Relaxed structures: Fm-3m Ag(110) on I-42d CdSiAs2(101)

6 cells of Ag(110) on 2 of CdSiAs2(101), with [1-10] along [010]; the film is strained by +2.2% and +1.3% in the plane and −1.1% along its normal. The learned potential PET-MAD placed the film on the substrate, for up to three pairs of terminations. DFT then relaxed up to 6 Å on each side of the interface, with the rest of the substrate held and the rest of the film rigid, and the same atoms of each slab alone.

The interface (Ag48As40Cd20Si20), relaxed in r2SCAN+rVV10:
128
Lattice="5.8999 0 0 0 12.4103 0 0 0 50.4" pbc="T T F"
As 0.9 6.639 6.861
Cd 2.827 5.122 7.335
Cd 2.498 8.332 8.136
As 1.248 10.627 8.426
As 4.672 3.935 8.583
Si 0.032 5.946 8.933
As 1.67 1.82 9.345
Si 2.625 12.159 9.507
As 4.634 7.859 9.625
Si 5.855 9.783 10.229
Si 3.009 3.571 10.267
As 1.493 5.361 10.728
As 4.479 11.655 10.75
Cd 0.1 1.312 11.475
Cd 2.928 7.386 11.589
As 4.198 3.092 12.231
As 1.22 9.309 12.188
Cd 0 4.995 12.852
Cd 2.95 11.2 12.852
As 1.475 0.805 13.71
As 4.425 7.01 13.71
Si 2.95 2.593 14.149
Si 0 8.799 14.149
As 1.713 4.495 14.798
As 4.663 10.7 14.798
Si 0 0.192 15.447
Si 2.95 6.397 15.447
As 4.425 1.981 15.886
As 1.475 8.186 15.886
Cd 0 3.996 16.745
Cd 2.95 10.201 16.745
As 4.186 5.898 17.393
As 1.237 12.103 17.393
Cd 2.95 1.594 18.042
Cd 0 7.8 18.042
As 1.475 3.61 18.901
As 4.425 9.815 18.901
Si 2.95 5.398 19.34
Si 0 11.603 19.34
As 4.663 1.095 19.989
As 1.713 7.3 19.989
Si 0 2.997 20.638
Si 2.95 9.202 20.638
As 4.425 4.785 21.077
As 1.475 10.991 21.077
Cd 2.95 0.596 21.935
Cd 0 6.801 21.935
As 1.237 2.497 22.584
As 4.186 8.703 22.584
Cd 2.95 4.399 23.233
Cd 0 10.604 23.233
As 4.425 0.209 24.091
As 1.475 6.415 24.091
Si 0 1.998 24.53
Si 2.95 8.203 24.53
As 4.663 3.9 25.179
As 1.713 10.105 25.179
Si 0 5.802 25.828
Si 2.95 12.007 25.828
As 1.475 1.385 26.267
As 4.425 7.59 26.267
Cd 2.95 3.4 27.126
Cd 0 9.605 27.126
As 1.247 5.327 27.783
As 4.212 11.545 27.75
Cd 0.125 0.919 28.513
Cd 3.018 7.19 28.483
As 4.482 2.956 29.155
As 1.499 9.214 29.25
Si 5.874 4.784 29.7
Si 2.989 11.028 29.679
As 4.692 6.677 30.51
As 1.654 0.354 30.61
Si 3.02 2.291 30.87
Si 0.091 8.592 31.09
As 1.617 4.16 31.3
As 4.582 10.521 31.407
Ag 2.873 6.169 32.258
Cd 2.182 9.846 32.402
As 4.538 1.817 32.592
Ag 0.68 12.165 33.303
Ag 0.728 7.843 33.539
Cd 0.497 3.793 33.637
Ag 3.578 12.055 33.714
Ag 3.507 3.879 33.831
Ag 3.809 8.084 33.854
Ag 2.094 1.725 35.053
Ag 2.114 5.949 35.075
Ag 5.075 5.93 35.092
Ag 5.194 10.129 35.089
Ag 5.059 1.717 35.206
Ag 2.136 10.098 35.169
Ag 0.669 3.838 36.496
Ag 0.643 7.991 36.481
Ag 0.668 12.141 36.496
Ag 3.587 3.881 36.595
Ag 3.601 8.016 36.592
Ag 3.604 12.104 36.577
Ag 2.127 1.782 37.95
Ag 5.077 1.794 37.98
Ag 2.109 5.93 37.96
Ag 5.088 5.929 37.959
Ag 2.103 10.056 37.985
Ag 5.09 10.057 37.959
Ag 0.648 3.849 39.388
Ag 3.598 3.849 39.388
Ag 0.648 7.986 39.388
Ag 3.598 7.986 39.388
Ag 0.648 12.123 39.388
Ag 3.598 12.123 39.388
Ag 2.128 1.781 40.786
Ag 5.078 1.781 40.786
Ag 2.128 5.918 40.786
Ag 5.078 5.918 40.786
Ag 2.128 10.054 40.786
Ag 5.078 10.054 40.786
Ag 0.651 3.849 42.282
Ag 3.601 3.849 42.282
Ag 0.651 7.985 42.282
Ag 3.601 7.985 42.282
Ag 0.651 12.122 42.282
Ag 3.601 12.122 42.282
Ag 2.122 1.78 43.562
Ag 5.072 1.78 43.562
Ag 2.122 5.917 43.562
Ag 5.072 5.917 43.562
Ag 2.122 10.054 43.562
Ag 5.072 10.054 43.562

The strained slab of Fm-3m Ag(110) alone (Ag48), relaxed in r2SCAN+rVV10:
48
Lattice="5.8999 0 0 0 12.4103 0 0 0 23.04" pbc="T T F"
Ag 0.617 3.884 6.628
Ag 3.566 3.887 6.629
Ag 0.616 8.03 6.628
Ag 3.565 8.025 6.63
Ag 0.612 12.162 6.629
Ag 3.564 12.162 6.628
Ag 2.093 1.818 7.907
Ag 5.041 1.819 7.908
Ag 2.092 5.955 7.903
Ag 5.046 5.956 7.903
Ag 2.092 10.095 7.907
Ag 5.04 10.093 7.908
Ag 0.617 3.887 9.409
Ag 3.568 3.889 9.41
Ag 0.618 8.023 9.41
Ag 3.566 8.021 9.411
Ag 0.623 12.161 9.411
Ag 3.571 12.161 9.412
Ag 2.094 1.82 10.799
Ag 5.043 1.818 10.8
Ag 2.09 5.953 10.799
Ag 5.041 5.955 10.8
Ag 2.095 10.09 10.799
Ag 5.043 10.091 10.801
Ag 0.617 3.886 12.238
Ag 3.567 3.886 12.238
Ag 0.617 8.022 12.238
Ag 3.567 8.022 12.238
Ag 0.617 12.159 12.238
Ag 3.567 12.159 12.238
Ag 2.096 1.817 13.637
Ag 5.046 1.817 13.637
Ag 2.096 5.954 13.637
Ag 5.046 5.954 13.637
Ag 2.096 10.091 13.637
Ag 5.046 10.091 13.637
Ag 0.619 3.885 15.132
Ag 3.569 3.885 15.132
Ag 0.619 8.022 15.132
Ag 3.569 8.022 15.132
Ag 0.619 12.159 15.132
Ag 3.569 12.159 15.132
Ag 2.091 1.817 16.412
Ag 5.04 1.817 16.412
Ag 2.091 5.954 16.412
Ag 5.04 5.954 16.412
Ag 2.091 10.09 16.412
Ag 5.04 10.09 16.412
